Relaxed structures: I4/mmm Mn2Au(001) on Fm-3m Cu(100)

5 cells of Mn2Au(001) on 9 of Cu(100), with [120] along [011]; the film is strained by +2.4% and +2.4% in the plane and −2.7% along its normal. The learned potential PET-MAD placed the film on the substrate, for up to three pairs of terminations. DFT then relaxed up to 6 Å on each side of the interface, with the rest of the substrate held and the rest of the film rigid, and the same atoms of each slab alone.

The interface (15 Au, 63 Cu and 30 Mn atoms), relaxed in r2SCAN+rVV10:
108
Lattice="7.5718 0 0 0 7.5718 0 0 0 38.4" pbc="T T F"
Cu 0 2.523 7.467
Cu 2.524 2.523 7.467
Cu 5.048 2.523 7.467
Cu 0 5.047 7.467
Cu 2.524 5.047 7.467
Cu 5.048 5.047 7.467
Cu 0 7.57 7.467
Cu 2.524 7.57 7.467
Cu 5.048 7.57 7.467
Cu 1.261 1.261 9.185
Cu 3.785 1.261 9.185
Cu 6.309 1.261 9.185
Cu 1.261 3.784 9.185
Cu 3.785 3.784 9.185
Cu 6.309 3.784 9.185
Cu 1.261 6.308 9.185
Cu 3.785 6.308 9.185
Cu 6.309 6.308 9.185
Cu 0.001 0.001 10.963
Cu 2.525 0.001 10.963
Cu 5.048 0.001 10.963
Cu 0.001 2.525 10.963
Cu 2.525 2.525 10.963
Cu 5.048 2.525 10.963
Cu 0.001 5.049 10.963
Cu 2.525 5.049 10.963
Cu 5.048 5.049 10.963
Cu 1.262 1.262 12.717
Cu 3.786 1.262 12.717
Cu 6.31 1.262 12.717
Cu 1.262 3.786 12.717
Cu 3.786 3.786 12.717
Cu 6.31 3.786 12.717
Cu 1.262 6.31 12.717
Cu 3.786 6.31 12.717
Cu 6.31 6.31 12.717
Cu 5.065 2.515 14.447
Cu 2.541 0.026 14.527
Cu 5.064 0.01 14.456
Cu 7.57 0.01 14.483
Cu 2.494 2.498 14.509
Cu 7.561 2.514 14.477
Cu 5.074 5.022 14.507
Cu 2.502 5.055 14.483
Cu 7.545 5.067 14.529
Cu 1.104 1.25 16.244
Cu 4.021 1.303 16.22
Cu 3.713 3.74 16.183
Cu 3.829 6.247 16.205
Cu 6.271 6.471 16.215
Cu 6.31 3.558 16.263
Cu 1.192 3.857 16.257
Cu 1.329 6.373 16.295
Cu 6.352 1.207 17.102
Cu 2.363 2.503 17.747
Cu 2.847 0.055 17.79
Cu 5.021 4.817 17.755
Cu 7.477 5.257 17.789
Cu 2.53 5.033 18.41
Cu 0.656 0.34 18.583
Cu 4.492 1.95 18.648
Cu 7.356 3.023 18.551
Cu 5.671 6.897 18.663
Mn 1.919 2.694 20.039
Mn 4.948 4.199 20.019
Mn 0.406 5.74 20.038
Mn 3.435 7.218 20.03
Mn 6.434 1.233 20.059
Mn 1.131 0.433 21.32
Mn 4.185 1.946 21.339
Mn 7.214 3.455 21.319
Mn 2.665 4.97 21.301
Mn 5.694 6.506 21.336
Au 1.903 2.705 22.749
Au 4.934 4.222 22.743
Au 0.396 5.732 22.748
Au 3.411 7.242 22.746
Au 6.45 1.197 22.765
Mn 1.148 0.434 24.115
Mn 4.172 1.948 24.116
Mn 7.203 3.468 24.116
Mn 2.663 4.974 24.111
Mn 5.689 6.492 24.114
Mn 6.446 1.192 25.5
Mn 1.903 2.706 25.5
Mn 4.932 4.221 25.5
Mn 0.389 5.735 25.5
Mn 3.417 7.249 25.5
Au 1.146 0.435 26.888
Au 4.175 1.949 26.888
Au 7.203 3.463 26.888
Au 2.66 4.978 26.888
Au 5.689 6.492 26.888
Mn 6.446 1.192 28.276
Mn 1.903 2.706 28.276
Mn 4.932 4.221 28.276
Mn 0.389 5.735 28.276
Mn 3.417 7.249 28.276
Mn 1.146 0.435 29.614
Mn 4.175 1.949 29.614
Mn 7.203 3.463 29.614
Mn 2.66 4.978 29.614
Mn 5.689 6.492 29.614
Au 6.446 1.192 31.002
Au 1.903 2.706 31.002
Au 4.932 4.221 31.002
Au 0.389 5.735 31.002
Au 3.417 7.249 31.002

The strained slab of I4/mmm Mn2Au(001) alone (15 Au and 30 Mn atoms), relaxed in r2SCAN+rVV10:
45
Lattice="7.5718 0 0 0 7.5718 0 0 0 24" pbc="T T F"
Mn 6.443 1.194 6.486
Mn 1.9 2.708 6.486
Mn 4.929 4.223 6.486
Mn 0.386 5.737 6.486
Mn 3.414 7.251 6.486
Mn 1.143 0.437 7.798
Mn 4.172 1.951 7.798
Mn 7.2 3.465 7.798
Mn 2.657 4.98 7.798
Mn 5.686 6.494 7.798
Au 6.443 1.194 9.232
Au 1.9 2.708 9.232
Au 4.929 4.223 9.232
Au 0.386 5.737 9.232
Au 3.414 7.251 9.232
Mn 1.143 0.437 10.6
Mn 4.171 1.951 10.6
Mn 7.2 3.465 10.6
Mn 2.657 4.98 10.6
Mn 5.686 6.494 10.6
Mn 6.443 1.194 11.975
Mn 1.9 2.708 11.975
Mn 4.929 4.223 11.975
Mn 0.386 5.737 11.975
Mn 3.414 7.251 11.975
Au 1.143 0.437 13.363
Au 4.172 1.951 13.363
Au 7.2 3.465 13.363
Au 2.657 4.98 13.363
Au 5.686 6.494 13.363
Mn 6.443 1.194 14.751
Mn 1.9 2.708 14.751
Mn 4.929 4.223 14.751
Mn 0.386 5.737 14.751
Mn 3.414 7.251 14.751
Mn 1.143 0.437 16.089
Mn 4.172 1.951 16.089
Mn 7.2 3.465 16.089
Mn 2.657 4.98 16.089
Mn 5.686 6.494 16.089
Au 6.443 1.194 17.477
Au 1.9 2.708 17.477
Au 4.929 4.223 17.477
Au 0.386 5.737 17.477
Au 3.414 7.251 17.477

The interface (15 Au, 63 Cu and 30 Mn atoms), relaxed in r2SCAN+rVV10:
108
Lattice="7.5718 0 0 0 7.5718 0 0 0 38.4" pbc="T T F"
Cu 0 2.523 7.409
Cu 2.524 2.523 7.409
Cu 5.048 2.523 7.409
Cu 0 5.047 7.409
Cu 2.524 5.047 7.409
Cu 5.048 5.047 7.409
Cu 0 7.57 7.409
Cu 2.524 7.57 7.409
Cu 5.048 7.57 7.409
Cu 1.261 1.261 9.127
Cu 3.785 1.261 9.127
Cu 6.309 1.261 9.127
Cu 1.261 3.784 9.127
Cu 3.785 3.784 9.127
Cu 6.309 3.784 9.127
Cu 1.261 6.308 9.127
Cu 3.785 6.308 9.127
Cu 6.309 6.308 9.127
Cu 0.001 0.001 10.904
Cu 2.525 0.001 10.904
Cu 5.048 0.001 10.904
Cu 0.001 2.525 10.904
Cu 2.525 2.525 10.904
Cu 5.048 2.525 10.904
Cu 0.001 5.049 10.904
Cu 2.525 5.049 10.904
Cu 5.048 5.049 10.904
Cu 1.262 1.262 12.658
Cu 3.786 1.262 12.658
Cu 6.31 1.262 12.658
Cu 1.262 3.786 12.658
Cu 3.786 3.786 12.658
Cu 6.31 3.786 12.658
Cu 1.262 6.31 12.658
Cu 3.786 6.31 12.658
Cu 6.31 6.31 12.658
Cu 5.046 0.012 14.45
Cu 2.511 2.521 14.447
Cu 5.044 2.53 14.439
Cu 7.568 2.524 14.438
Cu 0.003 5.046 14.441
Cu 2.535 5.049 14.449
Cu 5.051 5.054 14.441
Cu 0.002 7.56 14.446
Cu 2.524 7.569 14.451
Cu 1.237 1.215 16.23
Cu 3.746 1.282 16.23
Cu 6.308 1.304 16.194
Cu 1.226 3.778 16.198
Cu 3.817 3.792 16.197
Cu 1.305 6.286 16.242
Cu 3.803 6.346 16.241
Cu 6.321 6.284 16.2
Cu 6.305 3.796 16.255
Cu 5.093 0.129 17.878
Cu 2.4 2.538 17.882
Cu 2.64 4.987 17.905
Cu 7.542 7.461 17.906
Cu 7.499 2.464 18.04
Cu 4.966 2.6 18.047
Cu 0.077 4.992 18.046
Cu 5.108 5.146 18.052
Cu 2.534 7.563 18.248
Au 6.301 3.825 20.004
Au 0.406 0.914 20.105
Au 3.369 2.198 20.111
Au 1.662 5.544 20.096
Au 4.627 6.78 20.102
Mn 5.624 1.523 21.324
Mn 1.049 3.182 21.319
Mn 3.983 4.533 21.325
Mn 6.974 6.162 21.317
Mn 2.522 0.076 21.459
Mn 0.254 0.833 22.81
Mn 3.283 2.332 22.814
Mn 6.301 3.85 22.757
Mn 1.748 5.379 22.805
Mn 4.779 6.87 22.81
Au 5.553 1.583 24.14
Au 0.998 3.106 24.138
Au 4.032 4.604 24.14
Au 7.051 6.121 24.138
Au 2.516 0.068 24.178
Mn 0.244 0.825 25.55
Mn 3.273 2.339 25.55
Mn 6.301 3.853 25.55
Mn 1.758 5.368 25.55
Mn 4.787 6.882 25.55
Mn 2.516 0.068 26.888
Mn 5.544 1.582 26.888
Mn 1.001 3.096 26.888
Mn 4.03 4.611 26.888
Mn 7.059 6.125 26.888
Au 0.244 0.825 28.276
Au 3.273 2.339 28.276
Au 6.301 3.853 28.276
Au 1.758 5.368 28.276
Au 4.787 6.882 28.276
Mn 2.516 0.068 29.664
Mn 5.544 1.582 29.664
Mn 1.001 3.096 29.664
Mn 4.03 4.611 29.664
Mn 7.059 6.125 29.664
Mn 0.244 0.825 31.002
Mn 3.273 2.339 31.002
Mn 6.301 3.853 31.002
Mn 1.758 5.368 31.002
Mn 4.787 6.882 31.002

The strained slab of I4/mmm Mn2Au(001) alone (15 Au and 30 Mn atoms), relaxed in r2SCAN+rVV10:
45
Lattice="7.5718 0 0 0 7.5718 0 0 0 24" pbc="T T F"
Au 0.244 0.825 6.576
Au 3.273 2.339 6.576
Au 6.302 3.854 6.576
Au 1.759 5.368 6.576
Au 4.787 6.883 6.576
Mn 2.516 0.068 7.824
Mn 5.544 1.582 7.824
Mn 1.001 3.097 7.824
Mn 4.03 4.611 7.824
Mn 7.059 6.125 7.824
Mn 0.244 0.825 9.27
Mn 3.273 2.339 9.27
Mn 6.301 3.854 9.27
Mn 1.758 5.368 9.27
Mn 4.787 6.882 9.27
Au 2.516 0.068 10.615
Au 5.544 1.582 10.615
Au 1.001 3.096 10.615
Au 4.03 4.611 10.615
Au 7.059 6.125 10.615
Mn 0.244 0.825 12.025
Mn 3.273 2.339 12.025
Mn 6.301 3.854 12.025
Mn 1.758 5.368 12.025
Mn 4.787 6.882 12.025
Mn 2.516 0.068 13.363
Mn 5.544 1.582 13.363
Mn 1.001 3.096 13.363
Mn 4.03 4.611 13.363
Mn 7.059 6.125 13.363
Au 0.244 0.825 14.751
Au 3.273 2.339 14.751
Au 6.301 3.854 14.751
Au 1.758 5.368 14.751
Au 4.787 6.882 14.751
Mn 2.516 0.068 16.139
Mn 5.544 1.582 16.139
Mn 1.001 3.096 16.139
Mn 4.03 4.611 16.139
Mn 7.059 6.125 16.139
Mn 0.244 0.825 17.477
Mn 3.273 2.339 17.477
Mn 6.301 3.854 17.477
Mn 1.758 5.368 17.477
Mn 4.787 6.882 17.477
